Relaxed structures from a DFT study of an adlayer of CH3O on Ru(10-15)

They can include metastable forms and reference structures, such as a clean host or a free molecule. Learned potentials proposed many of the starting structures, and made any amorphous part.

A slab (C9H27O9Ru80), relaxed in rev-vdW-DF2 with the first 40 atoms held:
125
Lattice="12.5651 0 0 -1.1695 10.7792 0 0 0 25" pbc="T T F"
Ru 6.883 0.747 6
Ru 6.591 3.442 6
Ru 6.299 6.136 6
Ru 6.006 8.831 6
Ru 0.308 0.034 6.134
Ru 0.016 2.728 6.134
Ru -0.276 5.423 6.134
Ru -0.569 8.118 6.134
Ru 4.544 1.856 6.803
Ru 4.252 4.551 6.803
Ru 3.96 7.246 6.803
Ru 3.667 9.941 6.803
Ru 10.535 1.143 6.937
Ru 10.242 3.838 6.937
Ru 9.95 6.533 6.937
Ru 9.657 9.227 6.937
Ru 2.498 0.271 7.607
Ru 2.205 2.966 7.607
Ru 1.913 5.661 7.607
Ru 1.621 8.355 7.607
Ru 8.196 2.252 7.741
Ru 7.903 4.947 7.741
Ru 7.611 7.642 7.741
Ru 7.318 10.337 7.741
Ru 0.159 1.381 8.411
Ru -0.134 4.075 8.411
Ru -0.426 6.77 8.411
Ru -0.718 9.465 8.411
Ru 6.149 0.667 8.544
Ru 5.857 3.362 8.544
Ru 5.564 6.057 8.544
Ru 5.272 8.752 8.544
Ru 10.385 2.49 9.214
Ru 10.092 5.185 9.214
Ru 9.8 7.88 9.214
Ru 9.508 10.574 9.214
Ru 3.81 1.777 9.348
Ru 3.518 4.471 9.348
Ru 3.225 7.166 9.348
Ru 2.933 9.861 9.348
Ru 8.347 0.903 10.017
Ru 8.049 3.6 10.011
Ru 7.766 6.297 10.019
Ru 7.467 8.991 10.008
Ru 1.765 0.195 10.129
Ru 1.462 2.893 10.126
Ru 0.887 8.282 10.114
Ru 1.185 5.576 10.151
Ru 5.996 2.014 10.791
Ru 5.706 4.708 10.79
Ru 5.418 7.404 10.79
Ru 5.123 10.097 10.795
Ru 11.985 1.304 10.938
Ru 11.676 3.994 10.946
Ru 11.398 6.687 10.94
Ru 11.085 9.382 10.951
Ru 3.934 0.409 11.634
Ru 3.624 3.125 11.63
Ru 3.35 5.816 11.638
Ru 3.065 8.514 11.605
Ru 9.622 2.405 11.698
Ru 9.335 5.095 11.7
Ru 9.046 7.79 11.737
Ru 8.746 10.493 11.713
Ru 1.613 1.548 12.304
Ru 1.264 4.209 12.34
Ru 1.036 6.947 12.321
Ru 0.676 9.573 12.338
Ru 7.589 0.822 12.449
Ru 7.008 6.214 12.447
Ru 7.296 3.513 12.452
Ru 6.725 8.907 12.458
Ru 12.104 0.083 13.186
Ru 11.879 2.561 13.175
Ru 11.493 5.412 13.175
Ru 11.264 7.941 13.189
Ru 5.273 1.83 13.301
Ru 4.976 4.732 13.3
Ru 4.73 7.232 13.316
Ru 4.424 10.11 13.32
O 0.787 8.496 14.114
H 8.963 3.58 14.433
O 11.03 3.891 14.494
O 10.531 9.351 14.518
H 8.453 9.124 14.563
O 4.835 3.256 14.712
O 4.007 8.605 14.657
O 11.909 1.322 14.841
O 10.995 6.588 14.787
H 7.904 0.92 14.947
H 2.758 3.132 14.935
H 7.378 6.201 14.891
O 5.81 0.648 14.957
O 5.273 6.004 14.95
C 9.797 3.71 15.161
C 9.321 9.241 15.248
H 1.802 9.928 15.23
C 1.096 9.093 15.369
H 1.331 1.354 15.51
C 3.681 3.168 15.544
C 7.024 0.958 15.629
C 6.542 5.976 15.592
H 0.308 6.493 15.72
H 9.863 2.804 15.79
H 9.584 4.598 15.781
H 0.168 9.471 15.832
H 9.182 10.158 15.848
C 0.298 1.456 15.884
H 9.376 8.356 15.905
H 6.953 1.978 16.048
H 6.708 4.97 16.016
C 11.797 6.532 15.958
H 1.557 8.342 16.031
C 4.446 8.645 16.013
H 5.54 8.767 16.08
H 3.76 2.253 16.156
H 3.655 4.056 16.199
H 7.188 0.238 16.45
H 0.179 2.45 16.351
H 6.562 6.722 16.406
H 11.528 5.627 16.528
H 4.157 7.7 16.5
H 3.958 9.495 16.514
H 0.11 0.676 16.643
H 11.595 7.422 16.579

A slab (C9H27O9Ru80), relaxed in rev-vdW-DF2 with the first 40 atoms held:
125
Lattice="12.5651 0 0 -1.1695 10.7792 0 0 0 25" pbc="T T F"
Ru 6.883 0.747 6
Ru 6.591 3.442 6
Ru 6.299 6.136 6
Ru 6.006 8.831 6
Ru 0.308 0.034 6.134
Ru 0.016 2.728 6.134
Ru -0.276 5.423 6.134
Ru -0.569 8.118 6.134
Ru 4.544 1.856 6.803
Ru 4.252 4.551 6.803
Ru 3.96 7.246 6.803
Ru 3.667 9.941 6.803
Ru 10.535 1.143 6.937
Ru 10.242 3.838 6.937
Ru 9.95 6.533 6.937
Ru 9.657 9.227 6.937
Ru 2.498 0.271 7.607
Ru 2.205 2.966 7.607
Ru 1.913 5.661 7.607
Ru 1.621 8.355 7.607
Ru 8.196 2.252 7.741
Ru 7.903 4.947 7.741
Ru 7.611 7.642 7.741
Ru 7.318 10.337 7.741
Ru 0.159 1.381 8.411
Ru -0.134 4.075 8.411
Ru -0.426 6.77 8.411
Ru -0.718 9.465 8.411
Ru 6.149 0.667 8.544
Ru 5.857 3.362 8.544
Ru 5.564 6.057 8.544
Ru 5.272 8.752 8.544
Ru 10.385 2.49 9.214
Ru 10.092 5.185 9.214
Ru 9.8 7.88 9.214
Ru 9.508 10.574 9.214
Ru 3.81 1.777 9.348
Ru 3.518 4.471 9.348
Ru 3.225 7.166 9.348
Ru 2.933 9.861 9.348
Ru 8.34 0.907 10.004
Ru 8.052 3.602 10.008
Ru 7.777 6.297 10.022
Ru 7.468 8.989 10.007
Ru 1.784 0.208 10.143
Ru 1.478 2.885 10.139
Ru 1.175 5.589 10.149
Ru 0.896 8.268 10.114
Ru 5.994 2.018 10.795
Ru 5.712 4.712 10.777
Ru 5.432 7.405 10.774
Ru 5.12 10.093 10.802
Ru 11.982 1.299 10.916
Ru 11.681 3.995 10.927
Ru 11.084 9.382 10.918
Ru 11.388 6.687 10.98
Ru 3.954 0.413 11.631
Ru 3.634 3.121 11.643
Ru 3.319 5.811 11.639
Ru 3.065 8.51 11.628
Ru 9.625 2.418 11.717
Ru 9.341 5.087 11.702
Ru 9.046 7.811 11.733
Ru 8.748 10.488 11.728
Ru 1.547 1.538 12.349
Ru 1.291 4.266 12.315
Ru 0.711 9.553 12.304
Ru 7.596 0.822 12.444
Ru 7.32 3.487 12.444
Ru 0.968 6.939 12.376
Ru 6.979 6.203 12.484
Ru 6.736 8.942 12.451
Ru 11.88 2.673 13.131
Ru 10.953 10.714 13.12
Ru 4.981 4.728 13.247
Ru 11.531 5.173 13.21
Ru 11.228 8.15 13.188
Ru 5.286 1.849 13.31
Ru 4.715 7.232 13.261
Ru 4.431 10.116 13.332
O 0.77 8.462 14.105
O 0.508 1.391 14.357
O 6.168 6.062 14.476
H 9.154 3.384 14.625
O 10.928 6.594 14.589
H 8.426 9.259 14.609
O 4.84 3.323 14.729
O 4.059 8.556 14.664
O 10.51 9.455 14.713
O 11.213 3.767 14.761
H 2.76 3.109 14.85
O 5.761 0.652 14.978
H 7.846 0.94 15.043
H 1.902 9.808 15.216
C 9.253 9.296 15.348
C 9.945 3.578 15.376
C 1.159 9.008 15.362
C 3.653 3.147 15.5
C 6.948 0.965 15.697
H 0.14 6.477 15.702
C 0.582 1.467 15.781
H 7.21 4.828 15.765
C 6.696 5.802 15.771
C 11.619 6.615 15.834
H 9.677 4.483 15.948
H 9.254 8.354 15.926
H 0.268 9.415 15.87
H 7.415 6.593 16.038
H 1.608 8.217 15.986
C 4.593 8.55 15.984
H 5.694 8.625 15.98
H 9.079 10.146 16.034
H 1.527 1.015 16.118
H 6.852 1.98 16.122
H 3.741 2.203 16.067
H 0.533 2.523 16.091
H 10.006 2.715 16.064
H 12.302 0.916 16.226
H 3.553 3.99 16.206
H 11.441 7.582 16.334
H 7.088 0.239 16.518
H 5.879 5.772 16.512
H 11.239 5.801 16.473
H 4.295 7.613 16.483
H 4.173 9.405 16.537

A slab (C9H27O9Ru80), relaxed in rev-vdW-DF2 with the first 40 atoms held:
125
Lattice="12.5651 0 0 -1.1695 10.7792 0 0 0 25" pbc="T T F"
Ru 6.883 0.747 6
Ru 6.591 3.442 6
Ru 6.299 6.136 6
Ru 6.006 8.831 6
Ru 0.308 0.034 6.134
Ru 0.016 2.728 6.134
Ru -0.276 5.423 6.134
Ru -0.569 8.118 6.134
Ru 4.544 1.856 6.803
Ru 4.252 4.551 6.803
Ru 3.96 7.246 6.803
Ru 3.667 9.941 6.803
Ru 10.535 1.143 6.937
Ru 10.242 3.838 6.937
Ru 9.95 6.533 6.937
Ru 9.657 9.227 6.937
Ru 2.498 0.271 7.607
Ru 2.205 2.966 7.607
Ru 1.913 5.661 7.607
Ru 1.621 8.355 7.607
Ru 8.196 2.252 7.741
Ru 7.903 4.947 7.741
Ru 7.611 7.642 7.741
Ru 7.318 10.337 7.741
Ru 0.159 1.381 8.411
Ru -0.134 4.075 8.411
Ru -0.426 6.77 8.411
Ru -0.718 9.465 8.411
Ru 6.149 0.667 8.544
Ru 5.857 3.362 8.544
Ru 5.564 6.057 8.544
Ru 5.272 8.752 8.544
Ru 10.385 2.49 9.214
Ru 10.092 5.185 9.214
Ru 9.8 7.88 9.214
Ru 9.508 10.574 9.214
Ru 3.81 1.777 9.348
Ru 3.518 4.471 9.348
Ru 3.225 7.166 9.348
Ru 2.933 9.861 9.348
Ru 8.35 0.908 10.014
Ru 8.057 3.602 10.025
Ru 7.757 6.293 10.025
Ru 7.47 8.99 10.013
Ru 1.761 0.183 10.123
Ru 1.461 2.891 10.123
Ru 1.168 5.574 10.12
Ru 0.877 8.278 10.126
Ru 6.004 2.013 10.788
Ru 5.695 4.706 10.8
Ru 5.416 7.404 10.792
Ru 5.127 10.098 10.785
Ru 11.985 1.301 10.937
Ru 11.398 6.691 10.946
Ru 11.68 3.998 10.973
Ru 11.087 9.381 10.956
Ru 3.948 0.425 11.637
Ru 3.644 3.105 11.599
Ru 3.353 5.838 11.595
Ru 3.041 8.516 11.619
Ru 9.637 2.403 11.713
Ru 9.333 5.106 11.72
Ru 9.035 7.796 11.708
Ru 8.744 10.494 11.708
Ru 1.624 1.518 12.29
Ru 1.02 6.949 12.3
Ru 0.69 9.614 12.333
Ru 7.604 0.822 12.444
Ru 1.337 4.239 12.354
Ru 7.286 3.525 12.46
Ru 6.981 6.203 12.463
Ru 6.711 8.895 12.455
Ru 12.156 0.062 13.177
Ru 11.886 2.534 13.183
Ru 11.522 5.457 13.199
Ru 11.262 7.951 13.181
Ru 5.339 1.832 13.317
Ru 4.912 4.709 13.341
Ru 4.686 7.236 13.306
Ru 4.412 10.101 13.292
O 2.428 4.311 14.105
O 11.164 3.919 14.52
H 8.398 9.236 14.476
O 10.486 9.347 14.496
H 9.094 3.626 14.596
H 1.79 6.228 14.643
O 4.262 8.66 14.725
O 5.183 3.242 14.771
O 11.144 6.708 14.828
O 5.826 0.587 14.934
H 7.926 0.796 14.921
O 12.067 1.299 14.852
O 5.073 6.028 14.96
H 7.169 6.243 15.041
H 2.185 8.591 14.993
C 1.958 5.21 15.076
H 1.558 1.492 15.23
C 9.255 9.261 15.187
C 9.969 3.75 15.269
H 0.998 4.861 15.499
C 7.067 0.677 15.62
H 3.312 2.866 15.63
C 3.122 8.642 15.58
C 6.278 6.171 15.703
C 0.59 1.403 15.76
H 9.237 8.335 15.788
H 9.152 10.146 15.84
H 10.072 2.849 15.898
C 4.359 3.033 15.918
H 9.81 4.642 15.899
H 2.701 5.321 15.887
H 0.315 7.234 15.885
C -0.735 6.94 16.047
H 3.196 7.763 16.243
H 3.127 9.567 16.18
H 6.05 10.534 16.207
H 7.048 1.552 16.295
H 6.215 7.09 16.311
H 0.613 0.501 16.397
H 0.446 2.297 16.393
H 6.404 5.295 16.363
H 4.745 2.159 16.464
H 4.423 3.929 16.557
H 11.321 7.753 16.592
H 11.802 6.023 16.66

A slab (C9H27O9Ru80), relaxed in rev-vdW-DF2 with the first 40 atoms held:
125
Lattice="12.5651 0 0 -1.1695 10.7792 0 0 0 25" pbc="T T F"
Ru 6.883 0.747 6
Ru 6.591 3.442 6
Ru 6.299 6.136 6
Ru 6.006 8.831 6
Ru 0.308 0.034 6.134
Ru 0.016 2.728 6.134
Ru -0.276 5.423 6.134
Ru -0.569 8.118 6.134
Ru 4.544 1.856 6.803
Ru 4.252 4.551 6.803
Ru 3.96 7.246 6.803
Ru 3.667 9.941 6.803
Ru 10.535 1.143 6.937
Ru 10.242 3.838 6.937
Ru 9.95 6.533 6.937
Ru 9.657 9.227 6.937
Ru 2.498 0.271 7.607
Ru 2.205 2.966 7.607
Ru 1.913 5.661 7.607
Ru 1.621 8.355 7.607
Ru 8.196 2.252 7.741
Ru 7.903 4.947 7.741
Ru 7.611 7.642 7.741
Ru 7.318 10.337 7.741
Ru 0.159 1.381 8.411
Ru -0.134 4.075 8.411
Ru -0.426 6.77 8.411
Ru -0.718 9.465 8.411
Ru 6.149 0.667 8.544
Ru 5.857 3.362 8.544
Ru 5.564 6.057 8.544
Ru 5.272 8.752 8.544
Ru 10.385 2.49 9.214
Ru 10.092 5.185 9.214
Ru 9.8 7.88 9.214
Ru 9.508 10.574 9.214
Ru 3.81 1.777 9.348
Ru 3.518 4.471 9.348
Ru 3.225 7.166 9.348
Ru 2.933 9.861 9.348
Ru 8.355 0.912 10.024
Ru 8.052 3.598 10.005
Ru 7.76 6.296 10.014
Ru 7.466 8.994 10.008
Ru 1.759 0.18 10.131
Ru 1.471 2.883 10.133
Ru 1.188 5.578 10.118
Ru 0.886 8.28 10.146
Ru 6.005 2.02 10.783
Ru 5.709 4.703 10.798
Ru 5.412 7.414 10.795
Ru 5.127 10.101 10.777
Ru 11.983 1.301 10.937
Ru 11.67 3.99 10.95
Ru 11.398 6.697 10.935
Ru 11.087 9.382 10.952
Ru 3.91 0.42 11.63
Ru 3.631 3.134 11.64
Ru 3.374 5.818 11.611
Ru 9.63 2.41 11.709
Ru 9.331 5.109 11.736
Ru 9.043 7.807 11.7
Ru 3.034 8.509 11.653
Ru 8.748 10.493 11.7
Ru 1.61 1.527 12.301
Ru 1.264 4.27 12.342
Ru 1.028 6.892 12.338
Ru 0.674 9.623 12.338
Ru 7.005 6.213 12.448
Ru 6.733 8.887 12.446
Ru 7.548 0.823 12.491
Ru 7.32 3.552 12.453
Ru 12.163 0.054 13.178
Ru 11.873 2.522 13.187
Ru 11.467 5.428 13.177
Ru 11.203 7.959 13.186
Ru 4.386 10.117 13.247
Ru 5.278 1.853 13.269
Ru 5.007 4.731 13.324
Ru 4.708 7.241 13.316
O 1.139 5.474 14.078
O 6.715 0.684 14.485
H 9.053 3.54 14.55
O 11.115 3.887 14.522
H 8.385 9.29 14.452
O 10.474 9.361 14.518
O 4.58 3.185 14.66
O 4.263 8.72 14.732
O 10.862 6.668 14.759
O 12.082 1.29 14.852
H 7.339 6.325 14.948
H 2.197 8.41 14.919
O 5.245 6.052 14.968
H 2.949 5.223 15.07
C 9.914 3.678 15.241
C 9.227 9.312 15.182
H 1.563 1.552 15.255
C 1.865 5.198 15.267
C 3.097 8.574 15.541
H 1.593 4.196 15.639
C 6.466 6.339 15.639
C 7.19 0.445 15.804
C 0.599 1.374 15.769
H -0.021 7.312 15.835
H 9.174 8.4 15.801
H 6.51 10.238 15.843
H 9.129 10.213 15.813
H 10.026 2.771 15.862
H 9.713 4.556 15.879
C 5.072 3.188 15.996
H 6.176 3.212 16.028
H 1.625 5.948 16.038
C 11.583 6.792 15.978
H 7.916 1.227 16.081
H 6.399 7.343 16.094
H 2.958 9.49 16.141
H 3.249 7.714 16.215
H 0.663 0.425 16.331
H 6.637 5.59 16.433
H 11.775 5.788 16.392
H 6.348 0.452 16.515
H 0.406 2.202 16.475
H 4.713 2.279 16.507
H 4.679 4.076 16.517
H 10.973 7.369 16.695

A slab (C12H36O12Ru80), relaxed in rev-vdW-DF2 with the first 40 atoms held:
140
Lattice="12.5651 0 0 -1.1695 10.7792 0 0 0 25" pbc="T T F"
Ru 6.883 0.747 6
Ru 6.591 3.442 6
Ru 6.299 6.136 6
Ru 6.006 8.831 6
Ru 0.308 0.034 6.134
Ru 0.016 2.728 6.134
Ru -0.276 5.423 6.134
Ru -0.569 8.118 6.134
Ru 4.544 1.856 6.803
Ru 4.252 4.551 6.803
Ru 3.96 7.246 6.803
Ru 3.667 9.941 6.803
Ru 10.535 1.143 6.937
Ru 10.242 3.838 6.937
Ru 9.95 6.533 6.937
Ru 9.657 9.227 6.937
Ru 2.498 0.271 7.607
Ru 2.205 2.966 7.607
Ru 1.913 5.661 7.607
Ru 1.621 8.355 7.607
Ru 8.196 2.252 7.741
Ru 7.903 4.947 7.741
Ru 7.611 7.642 7.741
Ru 7.318 10.337 7.741
Ru 0.159 1.381 8.411
Ru -0.134 4.075 8.411
Ru -0.426 6.77 8.411
Ru -0.718 9.465 8.411
Ru 6.149 0.667 8.544
Ru 5.857 3.362 8.544
Ru 5.564 6.057 8.544
Ru 5.272 8.752 8.544
Ru 10.385 2.49 9.214
Ru 10.092 5.185 9.214
Ru 9.8 7.88 9.214
Ru 9.508 10.574 9.214
Ru 3.81 1.777 9.348
Ru 3.518 4.471 9.348
Ru 3.225 7.166 9.348
Ru 2.933 9.861 9.348
Ru 8.341 0.907 10.009
Ru 8.062 3.597 10.014
Ru 7.779 6.292 10.009
Ru 7.468 8.988 10.003
Ru 1.471 2.893 10.113
Ru 1.18 5.58 10.117
Ru 0.886 8.287 10.12
Ru 1.778 0.184 10.152
Ru 6.003 2.005 10.805
Ru 5.698 4.705 10.786
Ru 5.411 7.418 10.798
Ru 5.128 10.102 10.794
Ru 11.984 1.298 10.917
Ru 11.093 9.371 10.937
Ru 11.679 3.996 10.979
Ru 11.382 6.683 10.959
Ru 3.939 0.418 11.617
Ru 3.657 3.123 11.605
Ru 3.345 5.806 11.602
Ru 3.053 8.518 11.619
Ru 9.666 2.374 11.701
Ru 9.06 7.783 11.702
Ru 8.747 10.487 11.688
Ru 9.293 5.082 11.816
Ru 1.624 1.562 12.305
Ru 1.289 4.192 12.345
Ru 1.025 6.876 12.277
Ru 6.951 6.25 12.431
Ru 6.71 8.905 12.443
Ru 0.668 9.564 12.369
Ru 7.578 0.83 12.507
Ru 7.278 3.573 12.459
Ru 12.009 0.043 13.143
Ru 11.919 2.53 13.191
Ru 11.635 5.481 13.223
Ru 11.299 7.991 13.19
Ru 5.21 2.043 13.295
Ru 4.947 4.559 13.312
Ru 4.657 7.417 13.296
Ru 4.381 9.919 13.289
O 8.588 4.525 13.844
O 1.475 3.103 14.112
H 8.257 9.101 14.323
H 7.35 6.23 14.387
O 0.519 9.01 14.368
O 10.326 9.308 14.445
O 7.852 0.813 14.458
O 11.2 3.922 14.479
O 4.136 5.934 14.624
O 5.037 0.554 14.674
C 8.203 5.55 14.734
H 1.495 7.174 14.72
O 11.079 6.694 14.822
H 2.522 8.623 14.817
H 2.991 0.201 14.902
H 9.855 1.09 14.943
O 11.936 1.142 14.852
H 8.889 2.573 14.884
H 9.063 6.203 14.932
O 4.791 8.705 14.949
O 5.184 3.271 14.972
C 1.511 8.248 15.028
C 9.086 9.129 15.074
C 8.86 1.503 15.152
C 1.926 3.69 15.326
H 3.022 3.614 15.388
H 1.641 4.756 15.365
C 3.881 0.462 15.498
H 1.305 1.081 15.643
H 9.085 8.177 15.632
H 7.146 3.286 15.697
H 7.815 5.115 15.674
H 6.248 9.951 15.741
H 6.626 8.193 15.813
H 8.899 9.964 15.77
C 0.266 0.852 15.913
C 11.048 3.847 15.88
C 5.824 8.946 15.902
H 3.726 1.435 15.993
C 6.121 3.074 16.021
C 4.414 6.009 16.017
C 11.498 6.967 16.147
H 1.338 8.292 16.121
H 8.662 1.413 16.243
H 10.862 2.803 16.166
H 1.477 3.167 16.186
H 10.186 4.46 16.188
H 5.493 6.105 16.225
H -0.974 10.556 16.152
H 6.082 2.018 16.338
H 11.622 8.055 16.274
H 2.887 10.465 16.262
H 11.949 4.205 16.406
H -0.115 6.467 16.389
H 3.892 6.886 16.43
H 4.038 5.095 16.503
H -0.023 1.442 16.802
H 5.856 3.722 16.875
H 10.726 6.611 16.854
H 5.389 8.878 16.916

A slab (C12H36O12Ru80), relaxed in rev-vdW-DF2 with the first 40 atoms held:
140
Lattice="12.5651 0 0 -1.1695 10.7792 0 0 0 25" pbc="T T F"
Ru 6.883 0.747 6
Ru 6.591 3.442 6
Ru 6.299 6.136 6
Ru 6.006 8.831 6
Ru 0.308 0.034 6.134
Ru 0.016 2.728 6.134
Ru -0.276 5.423 6.134
Ru -0.569 8.118 6.134
Ru 4.544 1.856 6.803
Ru 4.252 4.551 6.803
Ru 3.96 7.246 6.803
Ru 3.667 9.941 6.803
Ru 10.535 1.143 6.937
Ru 10.242 3.838 6.937
Ru 9.95 6.533 6.937
Ru 9.657 9.227 6.937
Ru 2.498 0.271 7.607
Ru 2.205 2.966 7.607
Ru 1.913 5.661 7.607
Ru 1.621 8.355 7.607
Ru 8.196 2.252 7.741
Ru 7.903 4.947 7.741
Ru 7.611 7.642 7.741
Ru 7.318 10.337 7.741
Ru 0.159 1.381 8.411
Ru -0.134 4.075 8.411
Ru -0.426 6.77 8.411
Ru -0.718 9.465 8.411
Ru 6.149 0.667 8.544
Ru 5.857 3.362 8.544
Ru 5.564 6.057 8.544
Ru 5.272 8.752 8.544
Ru 10.385 2.49 9.214
Ru 10.092 5.185 9.214
Ru 9.8 7.88 9.214
Ru 9.508 10.574 9.214
Ru 3.81 1.777 9.348
Ru 3.518 4.471 9.348
Ru 3.225 7.166 9.348
Ru 2.933 9.861 9.348
Ru 8.343 0.912 10.002
Ru 8.057 3.598 10.024
Ru 7.761 6.298 9.994
Ru 7.481 8.996 10.019
Ru 1.779 0.196 10.133
Ru 1.47 2.883 10.14
Ru 1.178 5.582 10.144
Ru 0.893 8.263 10.114
Ru 6.007 2.006 10.827
Ru 5.662 4.712 10.796
Ru 5.425 7.421 10.776
Ru 5.142 10.111 10.777
Ru 11.97 1.308 10.915
Ru 11.096 9.38 10.898
Ru 11.699 3.996 10.96
Ru 11.382 6.676 10.969
Ru 3.927 0.416 11.618
Ru 3.642 3.073 11.584
Ru 3.337 5.859 11.605
Ru 3.057 8.501 11.608
Ru 9.668 2.399 11.704
Ru 9.063 7.814 11.709
Ru 8.753 10.495 11.717
Ru 9.326 5.113 11.761
Ru 1.545 1.489 12.332
Ru 0.723 9.55 12.303
Ru 1.389 4.269 12.352
Ru 7.005 6.161 12.412
Ru 0.97 6.959 12.362
Ru 7.611 0.865 12.507
Ru 7.207 3.569 12.471
Ru 6.69 8.913 12.474
Ru 10.937 10.685 13.093
Ru 11.921 2.675 13.181
Ru 11.622 5.197 13.227
Ru 11.165 8.144 13.159
Ru 4.401 9.921 13.242
Ru 5.209 2.021 13.315
Ru 4.816 4.541 13.343
Ru 4.718 7.431 13.254
O 8.208 5.131 13.801
O 2.66 4.422 14.06
O 0.861 8.344 14.068
O 0.569 1.244 14.339
O 7.936 0.887 14.483
O 5.814 8.839 14.48
O 4.738 0.446 14.59
O 10.986 6.619 14.582
H 8.523 9.344 14.726
O 10.604 9.449 14.724
H 9.978 1.184 14.78
H 2.704 2.475 14.794
H 9.001 2.663 14.76
O 4.83 6.116 14.805
O 11.83 3.871 14.853
H 2.72 8.678 14.917
O 5.233 3.269 14.982
H 8.773 6.722 14.98
C 8.986 1.598 15.067
C 2.426 3.498 15.106
C 8.202 5.791 15.07
C 1.651 8.635 15.202
H 1.361 3.532 15.37
H 7.163 6.001 15.367
C 9.376 9.35 15.425
H 7.259 3.46 15.455
H 2.88 6.063 15.563
H 1.36 9.612 15.619
C 0.837 0.982 15.72
H 8.671 5.152 15.837
H 1.922 0.866 15.859
C 6.268 3.465 15.927
C 3.918 6.206 15.893
H -0.018 6.253 15.924
C 11.575 6.771 15.867
C 6.192 8.857 15.85
H 0.328 0.052 16.016
C 5.061 0.454 15.974
H 3.034 3.752 15.989
H 1.515 7.855 15.969
H 9.371 8.424 16.025
H 6.73 9.796 16.049
H 6.144 0.581 16.129
C 11.171 3.664 16.089
H 10.182 4.143 16.112
H -0.84 7.839 16.085
H 6.836 7.992 16.07
H 9.278 10.209 16.112
H 8.888 1.554 16.175
H 0.488 1.818 16.342
H 11.035 2.586 16.268
H 6.114 4.431 16.435
H 4.021 7.193 16.372
H 3.561 10.281 16.422
H 4.515 1.282 16.456
H 5.299 8.809 16.491
H 4.175 5.433 16.638
H 10.897 6.344 16.627
H 6.236 2.665 16.686
H 11.787 4.08 16.906

A slab (C12H36O12Ru80), relaxed in rev-vdW-DF2 with the first 40 atoms held:
140
Lattice="12.5651 0 0 -1.1695 10.7792 0 0 0 25" pbc="T T F"
Ru 6.883 0.747 6
Ru 6.591 3.442 6
Ru 6.299 6.136 6
Ru 6.006 8.831 6
Ru 0.308 0.034 6.134
Ru 0.016 2.728 6.134
Ru -0.276 5.423 6.134
Ru -0.569 8.118 6.134
Ru 4.544 1.856 6.803
Ru 4.252 4.551 6.803
Ru 3.96 7.246 6.803
Ru 3.667 9.941 6.803
Ru 10.535 1.143 6.937
Ru 10.242 3.838 6.937
Ru 9.95 6.533 6.937
Ru 9.657 9.227 6.937
Ru 2.498 0.271 7.607
Ru 2.205 2.966 7.607
Ru 1.913 5.661 7.607
Ru 1.621 8.355 7.607
Ru 8.196 2.252 7.741
Ru 7.903 4.947 7.741
Ru 7.611 7.642 7.741
Ru 7.318 10.337 7.741
Ru 0.159 1.381 8.411
Ru -0.134 4.075 8.411
Ru -0.426 6.77 8.411
Ru -0.718 9.465 8.411
Ru 6.149 0.667 8.544
Ru 5.857 3.362 8.544
Ru 5.564 6.057 8.544
Ru 5.272 8.752 8.544
Ru 10.385 2.49 9.214
Ru 10.092 5.185 9.214
Ru 9.8 7.88 9.214
Ru 9.508 10.574 9.214
Ru 3.81 1.777 9.348
Ru 3.518 4.471 9.348
Ru 3.225 7.166 9.348
Ru 2.933 9.861 9.348
Ru 8.341 0.908 10.005
Ru 8.062 3.596 10.007
Ru 7.778 6.292 10.006
Ru 7.466 8.989 9.994
Ru 1.778 0.184 10.148
Ru 1.469 2.893 10.11
Ru 1.184 5.581 10.123
Ru 0.882 8.283 10.117
Ru 6.003 2.007 10.806
Ru 5.696 4.703 10.782
Ru 5.408 7.422 10.795
Ru 5.128 10.103 10.794
Ru 11.984 1.295 10.914
Ru 11.091 9.37 10.931
Ru 11.682 3.996 10.986
Ru 11.387 6.683 10.959
Ru 3.935 0.423 11.612
Ru 3.663 3.12 11.61
Ru 3.354 5.811 11.627
Ru 3.056 8.524 11.629
Ru 9.661 2.378 11.705
Ru 9.065 7.786 11.686
Ru 8.74 10.486 11.686
Ru 9.305 5.079 11.802
Ru 1.62 1.562 12.304
Ru 1.295 4.196 12.349
Ru 1.028 6.876 12.285
Ru 6.95 6.247 12.424
Ru 6.72 8.915 12.436
Ru 0.656 9.572 12.364
Ru 7.578 0.831 12.504
Ru 7.299 3.574 12.452
Ru 11.979 0.033 13.142
Ru 11.91 2.525 13.182
Ru 11.638 5.488 13.232
Ru 11.284 7.994 13.186
Ru 5.22 2.034 13.295
Ru 4.977 4.567 13.314
Ru 4.688 7.434 13.302
Ru 4.377 9.947 13.286
O 8.593 4.545 13.848
O 1.442 2.984 14.07
H 7.771 6.546 14.147
H 8.196 9.065 14.282
O 0.468 9.079 14.371
O 10.264 9.29 14.424
O 7.837 0.778 14.459
O 11.266 3.931 14.506
O 5.03 0.566 14.688
C 8.136 5.591 14.678
H 1.397 7.24 14.734
O 4.829 6.019 14.779
O 11.038 6.694 14.816
H 2.466 8.661 14.819
H 2.971 0.273 14.887
O 11.876 1.11 14.854
H 8.802 2.573 14.91
O 4.716 8.735 14.939
H 9.814 1.122 15.006
O 5.112 3.263 14.954
C 1.447 8.313 15.037
C 9.021 9.101 15.041
C 8.798 1.504 15.182
H 8.994 6 15.236
C 1.852 3.474 15.335
H 2.943 3.6 15.344
H 7.327 5.27 15.349
C 3.864 0.485 15.498
H 1.366 4.446 15.527
H 2.862 6.019 15.494
H 9.023 8.15 15.6
H 1.176 0.733 15.733
H 7.07 3.303 15.696
H 6.333 9.81 15.679
H 8.816 9.937 15.728
C 10.996 3.832 15.886
C 3.899 6.027 15.857
C 5.737 8.915 15.917
C 0.103 0.744 15.971
H 3.735 1.445 16.022
C 6.035 3.157 16.029
H 6.384 8.021 15.958
H 1.564 2.772 16.132
H 10.811 2.78 16.142
H 10.098 4.419 16.136
C 11.469 6.957 16.14
H 1.28 8.366 16.132
H 2.839 10.459 16.237
H 8.567 1.413 16.266
H 11.582 8.045 16.279
H 11.215 10.505 16.29
H -0.136 6.468 16.368
H 5.959 2.146 16.463
H 11.845 4.199 16.488
H 4.066 5.138 16.484
H 4.062 6.934 16.459
H -0.09 1.447 16.8
H 5.785 3.905 16.802
H 10.709 6.585 16.852
H 5.255 9.047 16.904
